Relaxed structures from a DFT study of Mo substituting for Si at the (211) twin boundary in C11b MoSi2

They can include metastable forms and reference structures, such as a clean host or a free molecule. Learned potentials proposed many of the starting structures, and made any amorphous part.

A periodic cell (Mo55Si107), relaxed in r2SCAN with the first 27 atoms held:
162
Lattice="9.3072 3.9741 0 -2.8638 7.9482 0 0 0 25.7905" pbc="T T T"
Si 2.416 1.408 0
Mo 4.375 2.888 0
Si -0.39 4.099 0
Si 6.769 4.099 0
Si 4.564 5.382 0
Mo -0.637 6.862 0
Mo 6.523 6.862 0
Si 1.757 8.073 0
Si 6.712 9.357 0
Si 1.405 5.664 1.226
Si 8.564 5.664 1.226
Si 3.553 9.638 1.226
Mo 1.447 3.079 1.564
Mo 3.594 7.053 1.564
Mo 5.742 11.027 1.564
Si 3.587 4.451 1.991
Si -1.425 8.425 1.991
Si 5.735 8.425 1.991
Si 3.587 4.451 23.8
Si -1.425 8.425 23.8
Si 5.735 8.425 23.8
Mo 1.447 3.079 24.226
Mo 3.594 7.053 24.226
Mo 5.742 11.027 24.226
Si 1.405 5.664 24.564
Si 8.564 5.664 24.564
Si 3.553 9.638 24.564
Si 3.614 1.92 2.442
Si -1.398 5.894 2.442
Si 5.761 5.894 2.442
Mo 5.718 3.321 2.946
Mo 0.707 7.295 2.945
Mo 7.866 7.295 2.944
Si 0.691 4.713 3.421
Si 7.85 4.713 3.421
Si 2.839 8.687 3.421
Si 0.723 2.185 3.843
Si 2.871 6.158 3.842
Si 5.018 10.133 3.843
Mo 2.863 3.58 4.33
Mo -2.147 7.555 4.332
Mo 5.011 7.554 4.331
Si 5.004 4.99 4.825
Si -0.006 8.965 4.823
Si 7.153 8.963 4.825
Si 5.019 2.452 5.249
Si 0.008 6.425 5.247
Si 7.165 6.426 5.25
Mo -0.001 3.847 5.749
Mo 7.162 3.846 5.753
Mo 2.149 7.818 5.753
Si -0.003 1.268 6.208
Si 2.145 5.241 6.21
Si 4.294 9.214 6.21
Si 2.146 2.712 6.679
Si 4.295 6.682 6.678
Si 6.444 10.655 6.671
Mo 4.294 4.102 7.144
Mo -0.715 8.081 7.149
Mo 6.436 8.078 7.145
Si -0.718 5.494 7.637
Si 6.43 5.498 7.639
Si 1.428 9.468 7.623
Si -0.713 2.96 8.065
Si 6.444 2.959 8.064
Si 1.435 6.927 8.076
Mo 1.435 4.361 8.559
Mo 8.588 4.371 8.563
Mo 3.57 8.343 8.569
Si 1.421 1.794 9.029
Si 3.565 5.755 9.048
Si 5.714 9.741 9.034
Si -1.416 7.199 9.448
Si 3.601 3.221 9.458
Si 5.744 7.209 9.475
Mo -1.426 4.632 9.937
Mo 5.725 4.626 9.948
Mo 0.714 8.573 9.983
Si 7.814 6.038 10.436
Si 2.833 10.002 10.447
Si 0.671 6.051 10.507
Si 0.701 3.493 10.884
Si 7.856 3.5 10.886
Si 2.877 7.452 10.892
Mo 0.663 0.907 11.334
Mo 2.851 4.837 11.331
Mo 5.013 8.857 11.325
Si -2.123 6.268 11.645
Si 2.88 2.282 11.664
Si 5.032 6.259 11.689
Si -0.306 2.598 12.895
Si 4.689 3.828 12.897
Mo -0.089 5.08 12.895
Mo 7.08 5.064 12.895
Si 1.923 6.513 12.895
Si 6.825 7.84 12.896
Mo -0.308 7.875 12.895
Mo 2.097 9.028 12.895
Si 4.039 10.529 12.895
Si 2.878 2.281 14.127
Si -2.124 6.268 14.145
Si 5.031 6.258 14.101
Mo 0.662 0.907 14.456
Mo 2.849 4.837 14.46
Mo 5.011 8.857 14.465
Si 0.7 3.493 14.906
Si 7.854 3.5 14.905
Si 2.875 7.452 14.899
Si 0.669 6.051 15.284
Si 2.831 10.002 15.343
Si 7.812 6.038 15.354
Mo 5.723 4.625 15.842
Mo 0.713 8.573 15.807
Mo -1.428 4.632 15.853
Si 3.6 3.221 16.332
Si -1.418 7.198 16.343
Si 5.742 7.209 16.315
Si 3.564 5.755 16.743
Si 1.419 1.794 16.762
Si 5.713 9.741 16.756
Mo 1.433 4.361 17.231
Mo 8.587 4.371 17.227
Mo 3.568 8.342 17.222
Si -0.715 2.96 17.726
Si 6.443 2.959 17.726
Si 1.433 6.927 17.715
Si -0.719 5.494 18.153
Si 6.429 5.497 18.151
Si 1.427 9.468 18.167
Mo 4.292 4.102 18.646
Mo -0.716 8.081 18.641
Mo 6.435 8.078 18.645
Si 2.145 2.712 19.111
Si 4.294 6.682 19.112
Si 6.443 10.655 19.119
Si -0.004 1.268 19.582
Si 2.144 5.241 19.58
Si 4.293 9.214 19.58
Mo -0.002 3.847 20.041
Mo 7.161 3.846 20.037
Mo 2.148 7.818 20.037
Si 5.018 2.452 20.541
Si 0.008 6.425 20.543
Si 7.165 6.426 20.54
Si 5.003 4.99 20.965
Si -0.007 8.965 20.967
Si 7.152 8.963 20.965
Mo 2.863 3.58 21.46
Mo -2.148 7.555 21.458
Mo 5.01 7.554 21.46
Si 0.722 2.185 21.947
Si 2.871 6.158 21.948
Si 5.018 10.133 21.947
Si 0.69 4.713 22.369
Si 7.85 4.713 22.369
Si 2.838 8.687 22.368
Mo 5.718 3.321 22.845
Mo 0.706 7.295 22.846
Mo 7.865 7.295 22.846
Si 3.614 1.919 23.349
Si -1.398 5.894 23.348
Si 5.761 5.894 23.348

A periodic cell (Mo55Si107), relaxed in r2SCAN with the first 27 atoms held:
162
Lattice="9.3072 3.9741 0 -2.8638 7.9482 0 0 0 25.7905" pbc="T T T"
Si 2.416 1.408 0
Mo 4.375 2.888 0
Si -0.39 4.099 0
Si 6.769 4.099 0
Si 4.564 5.382 0
Mo -0.637 6.862 0
Mo 6.523 6.862 0
Si 1.757 8.073 0
Si 6.712 9.357 0
Si 1.405 5.664 1.226
Si 8.564 5.664 1.226
Si 3.553 9.638 1.226
Mo 1.447 3.079 1.564
Mo 3.594 7.053 1.564
Mo 5.742 11.027 1.564
Si 3.587 4.451 1.991
Si -1.425 8.425 1.991
Si 5.735 8.425 1.991
Si 3.587 4.451 23.8
Si -1.425 8.425 23.8
Si 5.735 8.425 23.8
Mo 1.447 3.079 24.226
Mo 3.594 7.053 24.226
Mo 5.742 11.027 24.226
Si 1.405 5.664 24.564
Si 8.564 5.664 24.564
Si 3.553 9.638 24.564
Si 3.607 1.92 2.443
Si -1.405 5.893 2.441
Si 5.753 5.893 2.445
Mo 5.709 3.321 2.941
Mo 0.698 7.296 2.938
Mo 7.856 7.294 2.937
Si 0.68 4.715 3.416
Si 7.838 4.713 3.418
Si 2.828 8.689 3.421
Si 0.71 2.186 3.839
Si 2.858 6.162 3.841
Si 5.004 10.133 3.841
Mo 2.848 3.582 4.325
Mo -2.163 7.555 4.324
Mo 4.995 7.555 4.326
Si 4.982 4.99 4.831
Si -0.024 8.968 4.822
Si 7.134 8.965 4.82
Si 4.995 2.451 5.25
Si -0.013 6.428 5.242
Si 7.144 6.425 5.243
Mo -0.024 3.845 5.732
Mo 7.134 3.845 5.742
Mo 2.122 7.826 5.743
Si -0.029 1.267 6.196
Si 2.119 5.249 6.198
Si 4.263 9.219 6.209
Si 2.122 2.711 6.671
Si 4.263 6.687 6.675
Si 6.414 10.655 6.667
Mo 4.26 4.104 7.145
Mo -0.752 8.079 7.133
Mo 6.409 8.078 7.133
Si -0.755 5.498 7.617
Si 6.398 5.494 7.626
Si 1.382 9.482 7.657
Si -0.747 2.949 8.04
Si 6.399 2.958 8.068
Si 1.394 6.955 8.073
Mo 1.386 4.381 8.516
Mo 8.541 4.364 8.537
Mo 3.538 8.345 8.555
Si 1.4 1.789 9.025
Si 3.532 5.761 9.006
Si 5.673 9.734 9.027
Si -1.458 7.196 9.441
Si 5.709 7.208 9.457
Si 3.512 3.212 9.555
Mo -1.456 4.619 9.927
Mo 5.684 4.626 9.961
Mo 0.656 8.628 9.976
Si 7.789 6.02 10.426
Si 0.644 6.061 10.422
Si 2.751 10.011 10.482
Si 0.634 3.515 10.766
Si 7.803 3.468 10.865
Si 2.814 7.492 10.896
Mo 0.617 0.84 11.262
Mo 2.789 4.92 11.284
Mo 4.964 8.839 11.309
Si -2.18 6.239 11.646
Si 4.991 6.287 11.662
Mo 2.493 2.411 12.166
Si 4.723 3.819 12.676
Si -0.307 7.805 12.774
Si 6.831 7.811 12.845
Si -0.245 2.564 12.873
Mo -0.07 5.043 12.876
Mo 7.072 5.055 12.868
Si 1.882 6.544 12.919
Mo 2.091 9.023 12.892
Si 4.051 10.501 12.906
Si 5.056 6.225 14.114
Si -2.057 6.259 14.102
Si 3.029 2.245 14.349
Mo 0.771 0.886 14.425
Mo 2.875 4.834 14.445
Mo 5.035 8.831 14.455
Si 0.724 3.486 14.898
Si 7.925 3.496 14.869
Si 2.902 7.455 14.887
Si 7.875 6.015 15.32
Si 2.877 9.987 15.346
Si 0.744 6.011 15.361
Mo -1.381 4.622 15.84
Mo 5.778 4.617 15.851
Mo 0.791 8.559 15.932
Si -1.362 7.197 16.311
Si 5.792 7.199 16.307
Si 3.666 3.245 16.392
Si 3.613 5.755 16.741
Si 5.758 9.729 16.734
Si 1.471 1.775 16.757
Mo 1.475 4.353 17.239
Mo 8.636 4.363 17.212
Mo 3.626 8.33 17.231
Si 6.492 2.949 17.728
Si -0.677 2.951 17.719
Si 1.481 6.905 17.753
Si -0.693 5.487 18.15
Si 6.472 5.492 18.145
Si 1.47 9.46 18.183
Mo 6.474 8.07 18.646
Mo 4.331 4.1 18.667
Mo -0.69 8.066 18.66
Si 2.179 2.698 19.124
Si 4.329 6.676 19.114
Si 6.475 10.651 19.108
Si 0.026 1.26 19.577
Si 2.175 5.23 19.591
Si 4.325 9.207 19.58
Mo 0.027 3.838 20.042
Mo 7.19 3.842 20.039
Mo 2.178 7.812 20.052
Si 5.045 2.448 20.549
Si 0.029 6.419 20.543
Si 7.19 6.423 20.538
Si 5.031 4.99 20.974
Si 0.014 8.958 20.97
Si 7.173 8.96 20.963
Mo 2.883 3.575 21.468
Mo -2.131 7.549 21.465
Mo 5.031 7.551 21.465
Si 0.737 2.181 21.946
Si 2.887 6.155 21.95
Si 5.035 10.131 21.946
Si 0.703 4.71 22.369
Si 7.865 4.712 22.367
Si 2.853 8.685 22.372
Mo 7.877 7.295 22.848
Mo 5.731 3.322 22.851
Mo 0.718 7.294 22.85
Si -1.39 5.892 23.35
Si 3.623 1.917 23.354
Si 5.772 5.893 23.353

A periodic cell (Mo55Si107), relaxed in r2SCAN with the first 27 atoms held:
162
Lattice="9.3072 3.9741 0 -2.8638 7.9482 0 0 0 25.7905" pbc="T T T"
Si 2.416 1.408 0
Mo 4.375 2.888 0
Si -0.39 4.099 0
Si 6.769 4.099 0
Si 4.564 5.382 0
Mo -0.637 6.862 0
Mo 6.523 6.862 0
Si 1.757 8.073 0
Si 6.712 9.357 0
Si 1.405 5.664 1.226
Si 8.564 5.664 1.226
Si 3.553 9.638 1.226
Mo 1.447 3.079 1.564
Mo 3.594 7.053 1.564
Mo 5.742 11.027 1.564
Si 3.587 4.451 1.991
Si -1.425 8.425 1.991
Si 5.735 8.425 1.991
Si 3.587 4.451 23.8
Si -1.425 8.425 23.8
Si 5.735 8.425 23.8
Mo 1.447 3.079 24.226
Mo 3.594 7.053 24.226
Mo 5.742 11.027 24.226
Si 1.405 5.664 24.564
Si 8.564 5.664 24.564
Si 3.553 9.638 24.564
Si 3.621 1.927 2.437
Si -1.391 5.9 2.44
Si 5.769 5.9 2.439
Mo 5.73 3.332 2.934
Mo 0.716 7.305 2.936
Mo 7.876 7.305 2.938
Si 0.701 4.725 3.422
Si 7.861 4.725 3.42
Si 2.849 8.697 3.421
Si 0.734 2.197 3.844
Si 2.883 6.167 3.839
Si 5.031 10.144 3.841
Mo 2.876 3.597 4.322
Mo -2.135 7.567 4.32
Mo 5.027 7.567 4.324
Si 5.022 5.009 4.819
Si 0.01 8.986 4.808
Si 7.17 8.979 4.822
Si 5.039 2.473 5.235
Si 0.024 6.445 5.246
Si 7.185 6.443 5.25
Mo 0.018 3.865 5.746
Mo 7.182 3.867 5.743
Mo 2.168 7.837 5.737
Si 0.017 1.291 6.208
Si 2.164 5.268 6.214
Si 4.318 9.234 6.199
Si 2.16 2.746 6.684
Si 4.317 6.702 6.673
Si 6.466 10.673 6.666
Mo 4.319 4.129 7.129
Mo -0.697 8.114 7.109
Mo 6.465 8.097 7.14
Si -0.684 5.519 7.636
Si 6.462 5.52 7.636
Si 1.468 9.503 7.556
Si -0.686 2.991 8.084
Si 6.481 2.985 8.058
Si 1.439 6.941 8.112
Mo 3.609 8.371 8.537
Mo 1.452 4.415 8.565
Mo 8.631 4.386 8.563
Si 1.449 1.844 9.048
Si 3.589 5.785 9.035
Si 5.736 9.751 9.046
Si -1.408 7.227 9.366
Si 3.641 3.277 9.454
Si 5.784 7.219 9.479
Mo 0.772 8.68 9.849
Mo -1.418 4.64 9.948
Mo 5.777 4.644 9.94
Si 2.871 10.025 10.418
Si 7.892 6.031 10.455
Si 2.888 7.451 10.837
Si 7.907 3.495 10.911
Si 0.732 3.599 10.909
Mo 0.439 6.448 10.988
Mo 0.768 0.895 11.343
Mo 2.911 4.863 11.329
Mo 4.999 8.831 11.323
Si 2.938 2.307 11.649
Si -2.114 6.252 11.735
Si 5.068 6.256 11.671
Si -0.261 2.514 12.896
Si 4.684 3.823 12.914
Mo 7.075 5.025 12.913
Si 1.965 6.463 12.94
Mo 2.052 8.972 12.883
Si 4.006 10.482 12.882
Si 6.821 7.76 12.963
Mo -0.109 4.962 13.06
Si -0.305 7.765 13.202
Si 2.846 2.251 14.106
Si -2.197 6.203 14.122
Si 5.006 6.21 14.124
Mo 0.663 0.848 14.507
Mo 2.821 4.804 14.496
Mo 4.944 8.8 14.473
Si 0.673 3.422 14.947
Si 7.834 3.452 14.902
Si 2.837 7.425 14.928
Si 2.793 9.961 15.337
Si 0.649 5.981 15.362
Si 7.801 5.991 15.354
Mo 0.687 8.543 15.819
Mo -1.466 4.588 15.875
Mo 5.701 4.585 15.851
Si 3.575 3.179 16.337
Si -1.457 7.156 16.347
Si 5.716 7.169 16.332
Si 1.394 1.745 16.77
Si 3.543 5.719 16.764
Si 5.683 9.699 16.758
Mo 8.557 4.331 17.248
Mo 3.544 8.308 17.243
Mo 1.407 4.326 17.252
Si -0.74 2.923 17.738
Si 6.421 2.925 17.734
Si 1.409 6.898 17.735
Si -0.748 5.462 18.17
Si 6.409 5.465 18.16
Si 1.402 9.436 18.168
Mo 4.27 4.072 18.656
Mo -0.736 8.048 18.657
Mo 6.414 8.047 18.661
Si 2.128 2.68 19.125
Si 4.275 6.655 19.122
Si 6.421 10.628 19.122
Si -0.023 1.241 19.588
Si 2.127 5.216 19.591
Si 4.274 9.191 19.589
Mo 2.131 7.796 20.049
Mo -0.016 3.822 20.051
Mo 7.142 3.823 20.05
Si 5.003 2.431 20.547
Si -0.008 6.404 20.55
Si 7.15 6.405 20.547
Si 4.992 4.973 20.97
Si -0.02 8.946 20.972
Si 7.139 8.946 20.971
Mo 2.853 3.564 21.467
Mo -2.158 7.538 21.466
Mo 5 7.538 21.468
Si 0.713 2.172 21.952
Si 2.861 6.146 21.952
Si 5.009 10.12 21.951
Si 0.683 4.702 22.373
Si 7.842 4.703 22.372
Si 2.831 8.677 22.373
Mo 5.71 3.311 22.849
Mo 0.699 7.286 22.849
Mo 7.859 7.286 22.849
Si 3.61 1.912 23.352
Si -1.402 5.886 23.352
Si 5.757 5.886 23.352

A periodic cell (Mo55Si107), relaxed in r2SCAN with the first 27 atoms held:
162
Lattice="9.3072 3.9741 0 -2.8638 7.9482 0 0 0 25.7905" pbc="T T T"
Si 2.416 1.408 0
Mo 4.375 2.888 0
Si -0.39 4.099 0
Si 6.769 4.099 0
Si 4.564 5.382 0
Mo -0.637 6.862 0
Mo 6.523 6.862 0
Si 1.757 8.073 0
Si 6.712 9.357 0
Si 1.405 5.664 1.226
Si 8.564 5.664 1.226
Si 3.553 9.638 1.226
Mo 1.447 3.079 1.564
Mo 3.594 7.053 1.564
Mo 5.742 11.027 1.564
Si 3.587 4.451 1.991
Si -1.425 8.425 1.991
Si 5.735 8.425 1.991
Si 3.587 4.451 23.8
Si -1.425 8.425 23.8
Si 5.735 8.425 23.8
Mo 1.447 3.079 24.226
Mo 3.594 7.053 24.226
Mo 5.742 11.027 24.226
Si 1.405 5.664 24.564
Si 8.564 5.664 24.564
Si 3.553 9.638 24.564
Si 3.614 1.92 2.447
Si -1.397 5.894 2.445
Si 5.761 5.893 2.447
Mo 5.718 3.32 2.946
Mo 0.708 7.295 2.946
Mo 7.868 7.296 2.944
Si 0.694 4.714 3.425
Si 7.851 4.713 3.423
Si 2.84 8.688 3.428
Si 0.726 2.186 3.846
Si 2.872 6.16 3.85
Si 5.019 10.132 3.847
Mo 2.864 3.58 4.333
Mo -2.145 7.555 4.331
Mo 5.013 7.553 4.332
Si 5.005 4.989 4.833
Si -0.003 8.965 4.832
Si 7.155 8.964 4.827
Si 5.018 2.45 5.26
Si 0.012 6.427 5.255
Si 7.168 6.425 5.251
Mo 7.161 3.845 5.748
Mo 0.004 3.847 5.752
Mo 2.151 7.82 5.759
Si 0.002 1.268 6.21
Si 2.147 5.243 6.224
Si 4.294 9.213 6.217
Si 2.152 2.71 6.686
Si 4.295 6.68 6.686
Si 6.447 10.657 6.676
Mo 6.44 8.077 7.141
Mo 4.293 4.101 7.151
Mo -0.71 8.079 7.153
Si -0.717 5.495 7.64
Si 6.436 5.498 7.634
Si 1.426 9.467 7.667
Si -0.706 2.959 8.068
Si 6.446 2.957 8.066
Si 1.437 6.931 8.101
Mo 8.591 4.369 8.544
Mo 1.435 4.368 8.571
Mo 3.577 8.339 8.58
Si 1.436 1.789 9.048
Si 5.728 9.739 9.031
Si 3.563 5.76 9.066
Si 3.597 3.239 9.501
Si -1.4 7.205 9.468
Si 5.748 7.206 9.469
Mo -1.424 4.626 9.936
Mo 5.739 4.629 9.936
Mo 0.722 8.584 10.005
Si 7.824 6.035 10.431
Si 0.683 5.997 10.509
Si 2.84 10.014 10.456
Si 0.697 3.481 10.903
Si 7.864 3.503 10.858
Si 2.922 7.459 10.94
Mo 0.652 0.905 11.297
Mo 5.015 8.854 11.321
Mo 2.882 4.853 11.382
Si -2.172 6.234 11.64
Si 2.904 2.304 11.7
Si 5.048 6.238 11.679
Si -0.299 2.533 12.895
Si 4.726 3.837 12.897
Mo -0.235 4.957 12.895
Mo 7.076 5.057 12.895
Mo 1.407 6.794 12.895
Si 6.771 7.768 12.896
Si -0.658 7.88 12.896
Mo 2.227 9.131 12.895
Si 4.154 10.555 12.895
Si 2.902 2.304 14.091
Si 5.046 6.237 14.112
Si -2.173 6.234 14.15
Mo 2.88 4.853 14.409
Mo 0.651 0.904 14.493
Mo 5.014 8.854 14.469
Si 0.696 3.481 14.888
Si 7.863 3.502 14.932
Si 2.921 7.459 14.851
Si 0.682 5.997 15.281
Si 2.839 10.014 15.335
Si 7.822 6.035 15.36
Mo 0.721 8.584 15.785
Mo -1.425 4.626 15.854
Mo 5.737 4.629 15.854
Si 3.595 3.239 16.29
Si -1.402 7.205 16.323
Si 5.747 7.205 16.322
Si 1.435 1.789 16.742
Si 3.562 5.76 16.724
Si 5.727 9.739 16.759
Mo 1.433 4.368 17.22
Mo 8.59 4.369 17.246
Mo 3.575 8.339 17.21
Si -0.707 2.959 17.723
Si 6.445 2.957 17.724
Si 1.436 6.931 17.69
Si 1.425 9.467 18.124
Si -0.717 5.495 18.15
Si 6.436 5.498 18.156
Mo 4.292 4.101 18.64
Mo -0.71 8.079 18.637
Mo 6.439 8.077 18.649
Si 2.151 2.709 19.105
Si 4.294 6.68 19.104
Si 6.447 10.657 19.114
Si 0.001 1.267 19.58
Si 2.147 5.243 19.566
Si 4.293 9.212 19.573
Mo 0.003 3.847 20.038
Mo 7.161 3.845 20.042
Mo 2.15 7.82 20.031
Si 5.017 2.451 20.53
Si 0.011 6.427 20.535
Si 7.168 6.425 20.539
Si 5.005 4.989 20.958
Si -0.003 8.965 20.958
Si 7.155 8.964 20.963
Mo 2.864 3.58 21.457
Mo -2.145 7.555 21.459
Mo 5.013 7.553 21.459
Si 0.725 2.185 21.945
Si 2.871 6.16 21.941
Si 5.019 10.132 21.943
Si 0.694 4.714 22.365
Si 7.851 4.713 22.367
Si 2.84 8.688 22.362
Mo 5.718 3.32 22.844
Mo 0.708 7.295 22.844
Mo 7.868 7.295 22.846
Si 3.614 1.92 23.343
Si -1.397 5.894 23.345
Si 5.761 5.893 23.343

A periodic cell (Mo55Si107), relaxed in r2SCAN with the first 27 atoms held:
162
Lattice="9.3072 3.9741 0 -2.8638 7.9482 0 0 0 25.7905" pbc="T T T"
Si 2.416 1.408 0
Mo 4.375 2.888 0
Si -0.39 4.099 0
Si 6.769 4.099 0
Si 4.564 5.382 0
Mo -0.637 6.862 0
Mo 6.523 6.862 0
Si 1.757 8.073 0
Si 6.712 9.357 0
Si 1.405 5.664 1.226
Si 8.564 5.664 1.226
Si 3.553 9.638 1.226
Mo 1.447 3.079 1.564
Mo 3.594 7.053 1.564
Mo 5.742 11.027 1.564
Si 3.587 4.451 1.991
Si -1.425 8.425 1.991
Si 5.735 8.425 1.991
Si 3.587 4.451 23.8
Si -1.425 8.425 23.8
Si 5.735 8.425 23.8
Mo 1.447 3.079 24.226
Mo 3.594 7.053 24.226
Mo 5.742 11.027 24.226
Si 1.405 5.664 24.564
Si 8.564 5.664 24.564
Si 3.553 9.638 24.564
Si 3.619 1.919 2.439
Si -1.391 5.894 2.439
Si 5.77 5.892 2.433
Mo 5.726 3.321 2.94
Mo 0.714 7.295 2.945
Mo 7.875 7.296 2.943
Si 0.7 4.713 3.422
Si 7.861 4.715 3.419
Si 2.847 8.684 3.418
Si 0.734 2.185 3.845
Si 2.881 6.157 3.841
Si 5.033 10.134 3.836
Mo 2.877 3.577 4.33
Mo -2.133 7.554 4.332
Mo 5.027 7.552 4.32
Si 5.023 4.986 4.816
Si 0.009 8.961 4.827
Si 7.171 8.964 4.824
Si 5.037 2.447 5.237
Si 7.186 6.426 5.247
Si 0.024 6.424 5.252
Mo 7.182 3.847 5.74
Mo 2.168 7.815 5.748
Mo 0.02 3.846 5.753
Si 0.02 1.265 6.214
Si 2.161 5.237 6.21
Si 4.325 9.218 6.175
Si 2.168 2.705 6.681
Si 4.327 6.678 6.651
Si 6.471 10.657 6.678
Mo 4.316 4.097 7.135
Mo 6.466 8.073 7.142
Mo -0.69 8.076 7.155
Si -0.698 5.495 7.648
Si 6.471 5.493 7.635
Si 1.449 9.474 7.619
Si -0.687 2.956 8.07
Si 6.483 2.954 8.05
Si 1.472 6.921 8.096
Mo 3.631 8.359 8.488
Mo 1.454 4.354 8.569
Mo 8.624 4.366 8.567
Si 1.437 1.794 9.048
Si 3.651 5.694 8.974
Si 5.761 9.739 9.038
Si 3.634 3.213 9.49
Si -1.384 7.204 9.478
Si 5.771 7.195 9.484
Mo 5.79 4.598 9.927
Mo 0.755 8.613 9.948
Mo -1.391 4.631 9.954
Si 0.685 5.997 10.512
Si 7.872 6.024 10.455
Si 2.857 10.003 10.482
Mo 2.923 7.381 10.79
Si 0.741 3.482 10.927
Si 7.905 3.488 10.914
Mo 0.73 0.884 11.334
Mo 5.012 8.819 11.344
Mo 2.907 4.843 11.37
Si 2.91 2.266 11.695
Si 5.114 6.214 11.687
Si -2.077 6.267 11.696
Si -0.284 2.553 12.89
Mo -0.102 5.028 12.942
Mo 7.057 5.055 12.912
Si 1.809 6.566 12.869
Si 4.012 10.516 12.888
Si 4.682 3.825 13.037
Si -0.363 7.819 13.016
Si 6.829 7.809 12.996
Mo 2.036 9.052 12.956
Si 2.83 2.286 14.136
Si -2.19 6.257 14.117
Si 4.962 6.254 14.143
Mo 0.652 0.89 14.482
Mo 2.787 4.864 14.473
Mo 4.944 8.844 14.48
Si 0.659 3.483 14.91
Si 7.827 3.489 14.907
Si 2.803 7.46 14.899
Si 0.636 6.022 15.355
Si 7.797 6.024 15.354
Si 2.787 10 15.359
Mo -1.476 4.619 15.842
Mo 5.692 4.621 15.845
Mo 0.677 8.595 15.853
Si 3.556 3.23 16.334
Si -1.454 7.198 16.33
Si 5.707 7.202 16.334
Si 1.384 1.784 16.758
Si 3.531 5.757 16.758
Si 5.68 9.732 16.756
Mo 1.391 4.363 17.242
Mo 8.552 4.363 17.241
Mo 3.54 8.335 17.238
Si -0.746 2.954 17.732
Si 6.414 2.954 17.733
Si 1.4 6.928 17.733
Si -0.757 5.491 18.159
Si 6.404 5.492 18.162
Si 1.392 9.466 18.161
Mo 4.264 4.1 18.654
Mo -0.749 8.073 18.655
Mo 6.411 8.073 18.655
Si 2.121 2.704 19.12
Si 4.269 6.678 19.119
Si 6.416 10.652 19.119
Si -0.028 1.263 19.585
Si 2.12 5.238 19.585
Si 4.268 9.211 19.584
Mo -0.022 3.842 20.047
Mo 7.138 3.842 20.048
Mo 2.127 7.816 20.047
Si 4.999 2.448 20.545
Si -0.013 6.423 20.545
Si 7.147 6.423 20.545
Si 4.988 4.988 20.969
Si -0.024 8.962 20.968
Si 7.135 8.962 20.968
Mo 2.849 3.578 21.465
Mo -2.163 7.552 21.465
Mo 4.997 7.552 21.465
Si 0.71 2.183 21.95
Si 2.858 6.157 21.95
Si 5.006 10.131 21.95
Si 0.681 4.712 22.372
Si 7.84 4.712 22.372
Si 2.828 8.686 22.372
Mo 5.709 3.319 22.85
Mo 0.698 7.293 22.849
Mo 7.857 7.293 22.85
Si 3.607 1.918 23.348
Si -1.404 5.892 23.348
Si 5.755 5.892 23.348
